Relaxed structures: I23 Bi12SiO20(110) on P-4m2 AlGaAs2(100) [zincblende (110)]

2 cells of Bi12SiO20(110) on 6 of AlGaAs2(100), with [001] along [021]; the film is strained by −2.4% and −2.8% in the plane and +2.4% along its normal. The learned potential PET-MAD placed the film on the substrate, for up to three pairs of terminations. DFT then relaxed up to 6 Å on each side of the interface, with the rest of the substrate held and the rest of the film rigid, and the same atoms of each slab alone.

The interface (36 Al, 72 As, 72 Bi, 36 Ga, 120 O and 6 Si atoms), relaxed in r2SCAN+rVV10:
342
Lattice="7.9918 5.6719 0 -7.9918 11.3438 0 0 0 60.48" pbc="T T F"
As -2.001 4.082 7.462
As 1.995 4.082 7.462
As -5.997 9.754 7.462
As -2.001 9.754 7.462
As 1.995 9.754 7.462
As -2.001 15.426 7.462
Ga -0.003 5.254 8.154
Ga 3.993 5.254 8.154
Ga -3.999 10.925 8.154
Ga -0.003 10.925 8.154
Ga 3.993 10.925 8.154
Ga -0.003 16.597 8.154
Al -1.998 2.846 9.593
Al 1.998 2.846 9.593
Al -5.994 8.518 9.593
Al -1.998 8.518 9.593
Al 1.998 8.518 9.593
Al -1.998 14.19 9.593
As -0.002 1.431 9.711
As -3.998 7.103 9.711
As -0.002 7.103 9.711
As 3.994 7.103 9.711
As -3.998 12.775 9.711
As -0.002 12.775 9.711
As -1.995 4.216 11.666
As 2.001 4.216 11.666
Ga 0.004 5.654 11.709
Ga 3.999 5.653 11.709
As -5.991 9.888 11.666
As -1.995 9.888 11.666
As 2.001 9.888 11.666
Ga -3.992 11.325 11.709
Ga 0.003 11.325 11.709
Ga 3.999 11.325 11.709
As -1.995 15.56 11.666
Ga 0.004 16.997 11.709
As 0 1.421 13.687
Al -1.998 2.836 13.687
Al 1.998 2.836 13.687
As -3.996 7.093 13.687
As 0 7.093 13.687
As 3.996 7.093 13.687
Al -5.994 8.508 13.687
Al -1.998 8.508 13.687
Al 1.998 8.508 13.687
As -3.996 12.765 13.687
As 0 12.765 13.687
Al -1.998 14.18 13.687
Ga 0 0 15.685
As -1.998 4.251 15.685
As 1.998 4.251 15.685
Ga -3.996 5.672 15.685
Ga 0 5.672 15.685
Ga 3.996 5.672 15.685
As -5.994 9.923 15.685
As -1.998 9.923 15.685
As 1.998 9.923 15.685
Ga -3.996 11.344 15.685
Ga 0 11.344 15.685
As -1.998 15.595 15.685
As 0 1.421 17.683
Al -1.998 2.836 17.683
Al 1.998 2.836 17.683
As -3.996 7.093 17.683
As 0 7.093 17.683
As 3.996 7.093 17.683
Al -5.994 8.508 17.683
Al -1.998 8.508 17.683
Al 1.998 8.508 17.683
As -3.996 12.765 17.683
As 0 12.765 17.683
Al -1.998 14.18 17.683
Ga 0 0 19.681
As -1.998 4.251 19.681
As 1.998 4.251 19.681
Ga -3.996 5.672 19.681
Ga 0 5.672 19.681
Ga 3.996 5.672 19.681
As -5.994 9.923 19.681
As -1.998 9.923 19.681
As 1.998 9.923 19.681
Ga -3.996 11.344 19.681
Ga 0 11.344 19.681
As -1.998 15.595 19.681
As 0 1.421 21.679
Al -1.998 2.836 21.679
Al 1.998 2.836 21.679
As -3.996 7.093 21.679
As 0 7.093 21.679
As 3.996 7.093 21.679
Al -5.994 8.508 21.679
Al -1.998 8.508 21.679
Al 1.998 8.508 21.679
As -3.996 12.765 21.679
As 0 12.765 21.679
Al -1.998 14.18 21.679
Ga 0 0 23.677
As -1.998 4.251 23.677
As 1.998 4.251 23.677
Ga -3.996 5.672 23.677
Ga 0 5.672 23.677
Ga 3.996 5.672 23.677
As -5.994 9.923 23.677
As -1.998 9.923 23.677
As 1.998 9.923 23.677
Ga -3.996 11.344 23.677
Ga 0 11.344 23.677
As -1.998 15.595 23.677
As 0.014 1.459 25.645
Al -2.006 2.851 25.643
As 3.959 7.122 25.641
As -3.982 12.758 25.641
Al -1.958 14.126 25.598
Al 1.991 14.147 25.643
Al 2.006 2.863 25.712
As -3.999 7.065 25.697
As -0.007 7.092 25.707
Al 1.955 8.543 25.73
As 0.01 12.685 25.724
Al -1.999 8.518 25.764
As 6.058 4.414 27.424
Ga 3.923 5.562 27.524
As -1.986 4.348 27.591
As -5.958 10.01 27.578
Ga -3.881 11.308 27.612
Ga 0.075 0.129 27.701
Ga 3.895 11.33 27.733
As 1.935 4.202 27.781
Ga 0.036 5.767 27.794
Ga -0.042 11.256 27.777
As -1.998 9.78 27.929
As 1.951 9.834 27.851
Al 6.216 8.037 28.924
Al -1.997 14.025 28.985
Al 2.059 13.868 29.119
As 4.08 7.045 29.417
As -3.984 12.821 29.47
As -0.03 12.854 29.716
Al 1.935 2.739 29.824
As -4.131 6.865 29.849
As 0.032 1.186 29.904
Al 2.009 8.336 29.897
As -0.025 6.891 29.989
Al -2.121 8.247 30.061
O 2.02 3.426 31.445
Bi -2.22 3.971 31.424
O 2.605 8.661 31.495
O -2.372 8.76 31.747
Bi -2.279 12.014 31.675
O 5.972 5.259 32.149
Bi 4.174 6.314 32.093
O -5.44 11.759 32.082
O -3.235 13.795 32.324
O -3.494 5.188 32.46
O 1.271 10.966 32.603
Bi 1.02 5.372 32.761
O 5.241 8.054 32.752
Bi -4.752 9.963 32.792
O -0.801 4.359 32.886
Bi 1.161 13.031 32.872
Bi 2.785 2.272 33.096
O -0.898 12.76 33.231
Bi -2.355 7.169 33.301
Bi 2.81 9.761 33.258
O -3.093 11.038 33.498
Bi -2.004 15.247 33.732
O 0.384 15.55 33.678
O 0.175 7.115 33.806
Bi -0.739 1.681 33.949
O -4.397 7.294 33.949
O 3.767 4.366 33.968
Bi -0.869 10.246 34.033
O 1.114 4.427 34.801
O 6.046 5.912 34.938
O 2.599 7.154 34.916
O -5.338 10.012 34.921
O -2.081 8.657 34.952
Si -6.929 10.456 35.029
O 1.144 12.738 35.013
O 1.002 0.743 35.13
Si 1.058 7.616 35.103
O 0.945 9.251 35.149
O -1.199 2.702 35.727
Bi 3.034 4.809 35.872
O -1.201 11.112 35.915
Bi -4.913 7.56 35.971
Bi -0.677 4.829 36.129
Bi -0.679 13.284 36.158
Bi 4.319 8.605 36.345
Bi -3.664 11.462 36.339
O 0.412 15.517 36.392
O 0.398 7.028 36.472
O 3.018 2.688 36.577
O 3.066 11.138 36.588
O 5.294 4.043 36.849
O -2.705 6.86 36.87
Bi 6.418 5.761 37.125
Bi -1.574 8.597 37.125
Bi 1.291 1.872 37.405
Bi 1.291 10.38 37.405
O 4.59 6.889 37.512
O -3.401 9.725 37.512
O 0.603 4.301 37.72
O 0.603 12.809 37.72
O -2.472 4.057 37.799
O 2.723 8.78 37.84
O -5.269 11.616 37.84
O -2.472 12.565 37.799
Bi -3.351 5.759 38.627
Bi 1.841 6.886 38.561
Bi -6.151 9.722 38.561
Bi -3.351 14.267 38.627
O -1.277 5.959 39.35
O 0.543 8.295 39.391
O -7.449 11.131 39.391
O -1.278 14.466 39.35
O 1.795 2.613 39.468
O 1.795 11.121 39.468
O 5.548 5.521 39.676
O -2.444 8.357 39.676
Bi -0.261 4.07 39.789
Bi -0.261 12.578 39.789
Bi 5.106 7.624 40.052
Bi -2.885 10.46 40.052
O 3.108 7.125 40.342
O -4.884 9.961 40.342
O 1.107 5.444 40.54
O 1.107 13.952 40.54
Bi -0.922 7.533 40.856
O 4.362 10 40.882
O -3.63 12.836 40.882
Bi -0.921 16.041 40.856
Bi 1.864 9.74 41.037
Bi -6.128 12.576 41.037
Bi 3.082 4.72 41.224
Bi -4.91 7.556 41.224
O -0.331 1.425 41.347
O -0.331 9.933 41.347
O -1.302 4.3 42.18
Si -2.848 4.835 42.238
O 5.109 7.149 42.222
O -2.883 9.985 42.222
O -1.302 12.808 42.18
Si -2.848 13.342 42.238
O 1.979 3.088 42.253
O -2.834 6.472 42.298
O 1.979 11.596 42.253
O -2.834 14.979 42.298
O 2.78 5.522 43.135
O -5.212 8.358 43.135
Bi -0.987 1.982 43.257
Bi -0.987 10.49 43.257
Bi 3.33 7.662 43.439
Bi -4.662 10.498 43.439
Bi 0.323 5.764 43.626
O 4.41 9.93 43.593
O -3.582 12.766 43.593
Bi 0.323 14.272 43.626
O 7.03 5.543 43.937
O -0.962 8.378 43.937
O 1.289 1.204 44.138
O 1.289 9.712 44.138
Bi 2.422 2.925 44.418
Bi 2.422 11.433 44.418
Bi 5.287 4.708 44.698
Bi -2.705 7.544 44.698
O 0.595 4.053 44.806
O 0.595 12.561 44.806
O 4.599 7.138 45.013
O -3.393 9.973 45.013
O -1.273 5.944 45.134
O 1.524 6.893 45.093
O -6.468 9.729 45.093
O -1.273 14.452 45.134
Bi -2.155 4.05 45.854
Bi 0.645 8.595 45.92
Bi -7.347 11.431 45.92
Bi -2.155 12.558 45.854
O 2.718 8.795 46.643
O -5.273 11.63 46.643
O -3.453 5.459 46.684
O -3.453 13.967 46.684
O 5.791 5.449 46.761
O -2.201 8.285 46.761
O 1.552 2.685 46.969
O 1.552 11.193 46.969
Bi 3.735 6.906 47.082
Bi -4.257 9.742 47.082
Bi 1.111 4.788 47.346
Bi 1.111 13.296 47.346
O -0.891 4.268 47.617
O -0.891 12.775 47.617
O 5.09 8.284 47.861
O -2.901 11.12 47.861
O 0.342 7.329 48.138
Bi 3.108 10.394 48.143
Bi -4.884 13.23 48.143
O 0.342 15.836 48.138
Bi -2.125 6.895 48.34
Bi -2.125 15.403 48.34
Bi -0.952 1.92 48.525
Bi -0.952 10.428 48.525
O 3.682 4.279 48.657
O -4.31 7.114 48.657
O 2.646 7.092 49.411
O -5.346 9.928 49.411
O 1.094 4.32 49.461
Si 1.123 7.675 49.535
Si -6.869 10.511 49.535
O 1.094 12.828 49.461
O 5.978 5.888 49.59
O -2.014 8.723 49.59
O 1.206 9.332 49.729
O -6.786 12.168 49.729
O -1.225 2.649 50.459
O -1.225 11.157 50.459
Bi 2.877 4.915 50.557
Bi -5.114 7.751 50.557
O 0.357 7.071 50.829
O 0.357 15.578 50.829
Bi -0.615 4.775 50.958
Bi -0.615 13.282 50.958
O 3.088 2.731 51.148
O 3.088 11.239 51.148
Bi 4.33 8.441 51.156
Bi -3.662 11.277 51.156
O 5.394 3.885 51.645
O -2.598 6.721 51.645
Bi 6.425 5.663 51.679
Bi -1.567 8.499 51.679
Bi 1.246 1.839 51.793
Bi 1.246 10.347 51.793
O 4.593 6.659 52.123
O -3.399 9.495 52.123
O 0.912 4.031 52.163
O 0.912 12.539 52.163
O -2.37 4.019 52.441
O -2.37 12.527 52.441
O 2.936 9.29 52.754
O -5.056 12.126 52.754
Bi -3.731 5.456 53.019
Bi -3.731 13.964 53.019

The strained slab of I23 Bi12SiO20(110) alone (72 Bi, 120 O and 6 Si atoms), relaxed in r2SCAN+rVV10:
198
Lattice="7.9918 5.6719 0 -7.9918 11.3438 0 0 0 34.56" pbc="T T F"
Bi -2.564 3.792 6.505
Bi -2.564 12.301 6.506
O 3.254 8.839 6.761
O -4.737 11.675 6.76
O -3.46 5.562 7.067
O -3.459 14.071 7.068
O 1.323 2.747 7.411
O 5.635 5.837 7.359
O -2.359 8.673 7.359
O 1.323 11.254 7.412
Bi 3.681 6.893 7.735
Bi -4.311 9.73 7.735
O -1.003 4.462 7.871
Bi 1.018 4.815 7.854
O -1.002 12.969 7.872
Bi 1.019 13.322 7.855
O 5.135 8.323 8.378
Bi 2.926 10.426 8.366
O -2.858 11.159 8.378
Bi -5.066 13.264 8.366
Bi 5.819 4.145 8.553
Bi -2.174 6.98 8.552
O 0.316 7.11 8.689
O 0.317 15.618 8.689
Bi -0.865 1.716 8.968
Bi -0.866 10.223 8.969
O 3.615 4.251 9.058
O -4.378 7.086 9.058
O 2.727 7.154 9.797
O -5.265 9.99 9.798
O 1.066 4.32 9.934
O 1.066 12.828 9.934
Si 1.137 7.636 9.985
Si -6.855 10.472 9.986
O 5.957 5.904 10.056
O -2.036 8.739 10.056
O 1.098 9.267 10.106
O -6.894 12.103 10.106
O -1.206 2.687 10.863
O -1.205 11.195 10.863
Bi 3.028 4.747 10.997
Bi -4.964 7.583 10.998
Bi -0.691 4.823 11.192
Bi -0.691 13.33 11.192
O 0.545 7.011 11.379
Bi 4.349 8.61 11.382
Bi -3.643 11.446 11.381
O 0.544 15.519 11.379
O 3.032 2.679 11.653
O 3.032 11.187 11.653
O 5.253 4.045 11.9
O -2.739 6.881 11.9
Bi 6.414 5.755 12.165
Bi -1.578 8.591 12.165
Bi 1.287 1.866 12.444
Bi 1.287 10.374 12.444
O 4.586 6.883 12.552
O -3.406 9.719 12.552
O -2.476 4.051 12.839
O 0.599 4.296 12.759
O -2.476 12.559 12.839
O 0.599 12.804 12.759
O 2.718 8.774 12.88
O -5.274 11.61 12.88
Bi 1.837 6.88 13.601
Bi -6.155 9.716 13.601
Bi -3.355 5.753 13.667
Bi -3.355 14.261 13.667
O -1.282 5.953 14.39
O 0.538 8.289 14.431
O -7.454 11.125 14.431
O -1.282 14.461 14.39
O 1.79 2.607 14.508
O 1.79 11.115 14.508
O 5.544 5.515 14.716
O -2.448 8.351 14.716
Bi -0.265 4.064 14.829
Bi -0.265 12.572 14.829
Bi 5.102 7.619 15.092
Bi -2.89 10.454 15.092
O 3.103 7.12 15.382
O -4.888 9.955 15.382
O 1.102 5.438 15.58
O 1.102 13.946 15.58
Bi -0.926 7.527 15.896
O 4.357 9.995 15.922
O -3.635 12.831 15.922
Bi -0.926 16.035 15.896
Bi 1.86 9.734 16.077
Bi -6.132 12.57 16.077
Bi 3.078 4.714 16.264
Bi -4.914 7.55 16.264
O -0.335 1.419 16.387
O -0.335 9.927 16.387
O -1.306 4.294 17.22
O -1.307 12.802 17.22
O 1.975 3.082 17.293
Si -2.852 4.829 17.278
O -2.838 6.466 17.338
O 5.105 7.143 17.262
O -2.887 9.979 17.262
O 1.975 11.59 17.293
Si -2.852 13.337 17.278
O -2.838 14.974 17.338
O 2.776 5.516 18.175
O -5.216 8.352 18.175
Bi -0.992 1.977 18.297
Bi -0.992 10.485 18.297
Bi 3.326 7.656 18.479
Bi -4.666 10.492 18.479
O 4.405 9.924 18.633
O -3.586 12.76 18.633
Bi 0.319 5.759 18.666
Bi 0.319 14.266 18.666
O 7.026 5.537 18.977
O -0.966 8.373 18.977
O 1.284 1.198 19.178
O 1.284 9.706 19.178
Bi 2.418 2.919 19.458
Bi 2.418 11.427 19.458
Bi 5.283 4.702 19.738
Bi -2.709 7.538 19.738
O 0.59 4.047 19.846
O 0.59 12.555 19.846
O 1.52 6.887 20.133
O 4.595 7.132 20.053
O -6.472 9.723 20.133
O -3.397 9.968 20.053
O -1.278 5.938 20.173
O -1.278 14.446 20.173
Bi -2.159 4.044 20.894
Bi -2.159 12.552 20.894
Bi 0.64 8.589 20.96
Bi -7.351 11.425 20.96
O -3.458 5.453 21.724
O 2.714 8.789 21.683
O -5.278 11.625 21.683
O -3.458 13.961 21.724
O 5.787 5.443 21.801
O -2.205 8.279 21.801
O 1.548 2.679 22.009
O 1.548 11.187 22.009
Bi 3.73 6.9 22.122
Bi -4.261 9.736 22.122
Bi 1.106 4.783 22.386
Bi 1.106 13.29 22.386
O -0.895 4.262 22.657
O -0.895 12.77 22.657
O 5.086 8.278 22.901
O -2.906 11.114 22.901
O 0.338 7.323 23.178
Bi 3.104 10.388 23.183
Bi -4.888 13.224 23.183
O 0.338 15.831 23.178
Bi -2.129 6.889 23.38
Bi -2.129 15.397 23.38
Bi -0.956 1.915 23.564
Bi -0.956 10.422 23.564
O 3.678 4.273 23.697
O -4.314 7.109 23.697
O 1.09 4.314 24.501
O 2.641 7.087 24.451
O -5.351 9.923 24.451
O 1.09 12.822 24.501
O 5.973 5.882 24.63
Si 1.119 7.669 24.575
O -2.018 8.718 24.63
Si -6.873 10.505 24.575
O 1.201 9.326 24.769
O -6.79 12.162 24.769
O -1.23 2.643 25.499
O -1.23 11.151 25.499
Bi 2.873 4.91 25.597
Bi -5.119 7.745 25.597
O 0.353 7.065 25.868
O 0.353 15.573 25.868
Bi -0.619 4.769 25.998
Bi -0.619 13.277 25.998
O 3.083 2.725 26.188
Bi 4.326 8.435 26.196
O 3.083 11.233 26.188
Bi -3.666 11.271 26.196
O 5.389 3.879 26.685
Bi 6.421 5.657 26.719
O -2.602 6.715 26.685
Bi -1.571 8.493 26.719
Bi 1.242 1.833 26.833
Bi 1.242 10.341 26.833
O 0.907 4.026 27.203
O 4.588 6.653 27.163
O -3.404 9.489 27.163
O 0.907 12.533 27.203
O -2.374 4.013 27.481
O -2.374 12.521 27.481
O 2.931 9.284 27.794
O -5.061 12.12 27.794
Bi -3.735 5.45 28.059
Bi -3.735 13.958 28.059

The interface (36 Al, 72 As, 72 Bi, 36 Ga, 120 O and 6 Si atoms), relaxed in r2SCAN+rVV10:
342
Lattice="7.9918 5.6719 0 -7.9918 11.3438 0 0 0 60.48" pbc="T T F"
As -0.009 1.241 7.348
As -4.005 6.913 7.348
As -0.009 6.913 7.348
As 3.987 6.913 7.348
As -4.005 12.585 7.348
As -0.009 12.585 7.348
Al 1.989 2.427 8.005
Al -2.007 8.099 8.005
Al 1.989 8.099 8.005
Al 5.985 8.099 8.005
Al -2.006 13.771 8.005
Al 1.989 13.771 8.005
Ga 0 0.022 9.495
Ga -3.996 5.694 9.495
Ga 0 5.694 9.495
Ga 3.996 5.694 9.495
Ga -3.996 11.366 9.495
Ga 0 11.365 9.495
As -1.999 4.26 9.587
As 1.997 4.26 9.587
As 5.993 4.26 9.587
As -5.995 9.932 9.587
As -1.999 9.932 9.587
As 1.997 9.932 9.587
As -0.003 1.404 11.562
Al 1.996 2.828 11.587
As -3.999 7.076 11.562
As -0.003 7.076 11.562
As 3.993 7.076 11.562
Al -2 8.499 11.587
Al 1.996 8.499 11.587
Al 5.992 8.499 11.587
As -3.999 12.748 11.562
As -0.003 12.748 11.562
Al -2 14.171 11.587
Al 1.996 14.171 11.587
Ga 0 0 13.572
As -1.998 4.251 13.572
As 1.998 4.251 13.572
Ga -3.996 5.672 13.572
Ga 0 5.672 13.572
Ga 3.996 5.672 13.572
As -5.994 9.923 13.572
As -1.998 9.923 13.572
As 1.998 9.923 13.572
Ga -3.996 11.344 13.572
Ga 0 11.344 13.572
As -1.998 15.595 13.572
As 0 1.421 15.57
Al -1.998 2.836 15.57
Al 1.998 2.836 15.57
As -3.996 7.093 15.57
As 0 7.093 15.57
As 3.996 7.093 15.57
Al -5.994 8.508 15.57
Al -1.998 8.508 15.57
Al 1.998 8.508 15.57
As -3.996 12.765 15.57
As 0 12.765 15.57
Al -1.998 14.18 15.57
Ga 0 0 17.568
As -1.998 4.251 17.568
As 1.998 4.251 17.568
Ga -3.996 5.672 17.568
Ga 0 5.672 17.568
Ga 3.996 5.672 17.568
As -5.994 9.923 17.568
As -1.998 9.923 17.568
As 1.998 9.923 17.568
Ga -3.996 11.344 17.568
Ga 0 11.344 17.568
As -1.998 15.595 17.568
As 0 1.421 19.566
Al -1.998 2.836 19.566
Al 1.998 2.836 19.566
As -3.996 7.093 19.566
As 0 7.093 19.566
As 3.996 7.093 19.566
Al -5.994 8.508 19.566
Al -1.998 8.508 19.566
Al 1.998 8.508 19.566
As -3.996 12.765 19.566
As 0 12.765 19.566
Al -1.998 14.18 19.566
Ga 0 0 21.564
As -1.998 4.251 21.564
As 1.998 4.251 21.564
Ga -3.996 5.672 21.564
Ga 0 5.672 21.564
Ga 3.996 5.672 21.564
As -5.994 9.923 21.564
As -1.998 9.923 21.564
As 1.998 9.923 21.564
Ga -3.996 11.344 21.564
Ga 0 11.344 21.564
As -1.998 15.595 21.564
As 0 1.421 23.562
Al -1.998 2.836 23.562
Al 1.998 2.836 23.562
As -3.996 7.093 23.562
As 0 7.093 23.562
As 3.996 7.093 23.562
Al -5.994 8.508 23.562
Al -1.998 8.508 23.562
Al 1.998 8.508 23.562
As -3.996 12.765 23.562
As 0 12.765 23.562
Al -1.998 14.18 23.562
Ga 4.029 5.65 25.521
As 1.996 9.924 25.507
Ga -3.987 11.341 25.543
Ga -0.019 11.323 25.508
Ga 0.007 0.017 25.564
As -2.016 4.217 25.586
As 1.993 4.259 25.57
Ga -3.99 5.677 25.604
Ga -0.047 5.656 25.59
As -5.987 9.921 25.583
As -2.014 9.886 25.596
As -1.977 15.58 25.583
Al 1.926 8.332 27.36
As 4.063 7.144 27.476
As -3.989 12.828 27.536
As 0.008 12.865 27.46
As -0.026 1.487 27.589
Al 1.993 2.881 27.607
As -0.064 6.99 27.64
Al -2.037 8.421 27.61
Al -5.906 8.509 27.614
As -4.012 6.991 27.683
Al -1.995 14.245 27.663
Al -2.002 3.018 27.752
Ga -0.024 10.861 28.731
Ga 4.12 5.343 29.046
Ga -3.992 11.014 29.108
Ga 0.034 16.595 29.085
As 1.924 9.594 29.339
As 2.011 4.304 29.616
As -5.938 9.766 29.739
As -1.99 9.8 29.655
Ga 3.794 11.128 29.705
Ga -0.078 5.689 29.835
As -2.049 4.172 29.92
As -1.956 15.451 29.854
O 2.926 11.857 31.231
Bi 0.604 2.162 31.459
O 0.256 6.378 31.529
Bi 0.812 10.879 31.68
O 3.879 2.968 32.233
O -6.13 12.019 32.163
O 1.87 9.238 32.361
O -2.909 11.786 32.543
O 0.637 14.415 32.453
Bi 2.834 4.669 32.583
Bi -5.365 7.835 32.706
O 4.912 9.086 32.913
Bi -2.686 9.722 32.912
Bi 5.226 6.976 32.968
O -0.745 1.7 33.057
O 1.178 3.48 33.058
O -0.615 9.865 33.124
Bi 0.33 7.585 33.262
O 1.409 11.965 33.519
Bi -4.498 12.69 33.513
Bi 0.535 16.133 33.652
O 6.089 4.76 33.803
O -1.943 7.394 33.77
Bi 3.24 9.677 33.935
Bi -0.769 12.875 34.03
Bi -0.886 4.327 34.056
O -5.288 10.154 34.102
O 2.669 7.571 34.178
O 3.628 4.576 34.781
Si 5.214 4.123 35.011
O -4.31 7.422 34.953
O -2.739 10.235 35.038
O 0.383 5.813 35.051
Si -2.752 6.926 35.1
O 5.193 7.304 35.066
O -2.678 13.827 35.068
O 0.318 14.395 35.111
O -2.684 5.285 35.234
O -0.484 3.306 35.863
O -0.439 11.91 35.929
Bi 3.204 6.877 36.069
Bi -4.66 9.772 36.054
Bi 6.979 6.84 36.248
Bi -0.96 9.742 36.245
Bi 1.967 11.65 36.434
Bi 1.969 3.098 36.452
O 5.751 4.674 36.46
O -2.097 7.538 36.475
O 3.318 8.997 36.672
O -4.7 11.888 36.7
O 1.068 7.668 36.977
O -6.942 10.521 36.968
Bi -0.09 5.964 37.223
Bi -0.09 14.471 37.223
Bi 5.037 9.853 37.502
Bi -2.955 12.688 37.502
O 1.737 4.835 37.61
O 1.737 13.343 37.61
O 5.725 7.423 37.817
O -2.267 10.259 37.817
O 0.808 1.996 37.897
O 3.605 2.944 37.938
O 0.808 10.503 37.897
O 3.605 11.452 37.938
Bi 4.487 4.838 38.659
Bi -3.505 7.674 38.659
Bi 1.687 8.801 38.725
Bi -6.305 11.637 38.725
O 7.605 5.766 39.448
O -0.387 8.602 39.448
O -2.207 6.265 39.489
O -2.206 14.773 39.489
O 4.533 9.111 39.566
O -3.459 11.947 39.566
O 0.78 6.203 39.774
O 0.78 14.711 39.774
Bi 6.589 7.654 39.886
Bi -1.403 10.49 39.886
Bi 1.221 4.1 40.15
Bi 1.221 12.608 40.15
O 3.22 4.599 40.44
O -4.772 7.435 40.44
O 5.221 6.28 40.638
O -2.771 9.116 40.638
O 1.966 1.724 40.98
Bi -0.743 7.027 40.954
O 1.966 10.232 40.98
Bi -0.743 15.535 40.954
Bi 4.464 10.492 41.135
Bi -3.528 13.328 41.135
Bi 3.245 7.005 41.322
Bi -4.746 9.841 41.322
O -1.333 4.628 41.445
O -1.333 13.135 41.445
Si 1.184 1.218 42.336
O -0.362 1.752 42.277
O 1.219 4.575 42.32
Si 1.184 9.726 42.336
O -0.362 10.26 42.277
O 1.219 13.083 42.32
O 1.17 8.089 42.396
O 4.349 8.636 42.35
O -6.822 10.925 42.396
O -3.643 11.472 42.35
O 3.548 6.202 43.233
O -4.444 9.038 43.233
Bi -0.677 4.07 43.355
Bi -0.677 12.578 43.355
Bi 2.998 4.063 43.537
Bi 2.998 12.57 43.537
O 1.918 1.795 43.691
Bi 6.005 5.96 43.724
Bi -1.987 8.796 43.724
O 1.918 10.302 43.691
O -0.702 6.182 44.034
O -0.702 14.69 44.034
O -2.953 4.849 44.236
O -2.953 13.357 44.236
Bi 3.906 8.799 44.516
Bi -4.086 11.635 44.516
Bi 1.041 7.017 44.796
Bi 1.041 15.524 44.796
O 5.733 7.671 44.904
O -2.259 10.507 44.904
O 1.729 4.587 45.111
O 1.729 13.095 45.111
O 4.804 4.832 45.191
O 7.601 5.78 45.231
O -3.188 7.667 45.191
O -0.39 8.616 45.231
Bi 0.491 2.002 45.952
Bi -2.309 5.965 46.018
Bi 0.491 10.51 45.952
Bi -2.309 14.473 46.018
O 3.61 2.93 46.741
O 3.609 11.438 46.741
O 1.789 9.101 46.782
O -6.202 11.937 46.782
O 0.537 6.275 46.859
O 0.537 14.783 46.859
O 4.776 9.04 47.067
O -3.216 11.875 47.067
Bi 2.593 4.819 47.18
Bi 2.593 13.326 47.18
Bi 5.217 6.936 47.444
Bi -2.775 9.772 47.444
O -0.773 1.785 47.715
O -0.773 10.293 47.715
O 1.237 3.44 47.959
O 1.238 11.948 47.959
O 5.986 4.396 48.236
O -2.006 7.232 48.236
Bi 3.22 9.838 48.241
Bi -4.772 12.674 48.241
Bi 0.461 7.665 48.438
Bi 0.461 16.173 48.438
Bi -0.712 4.132 48.622
Bi -0.712 12.64 48.622
O 2.646 7.446 48.755
O -5.346 10.282 48.755
O 3.682 4.632 49.509
O -4.31 7.468 49.509
Si 5.205 4.05 49.633
Si -2.787 6.886 49.633
O 5.234 7.405 49.559
O -2.758 10.241 49.559
O 0.35 5.837 49.687
O 0.35 14.345 49.687
O -2.87 5.228 49.827
O -2.87 13.736 49.827
O -0.439 3.404 50.557
O -0.439 11.911 50.557
Bi 3.451 6.809 50.655
Bi -4.541 9.645 50.655
O 5.971 4.654 50.926
O -2.021 7.49 50.926
Bi 6.943 6.95 51.056
Bi -1.049 9.786 51.056
O 3.24 8.993 51.246
O -4.752 11.829 51.246
Bi 1.998 3.283 51.254
Bi 1.998 11.791 51.254
O 0.934 7.839 51.743
O -7.058 10.675 51.743
Bi -0.097 6.061 51.777
Bi -0.097 14.569 51.777
Bi -2.91 4.213 51.891
Bi -2.91 12.721 51.891
O 1.735 5.065 52.22
O 1.735 13.573 52.22
O 5.416 7.693 52.261
O -2.576 10.529 52.261
O 0.706 2.033 52.539
O 0.706 10.541 52.539
O 3.392 2.434 52.852
O 3.392 10.942 52.852
Bi 2.067 9.104 53.117
Bi -5.925 11.94 53.117
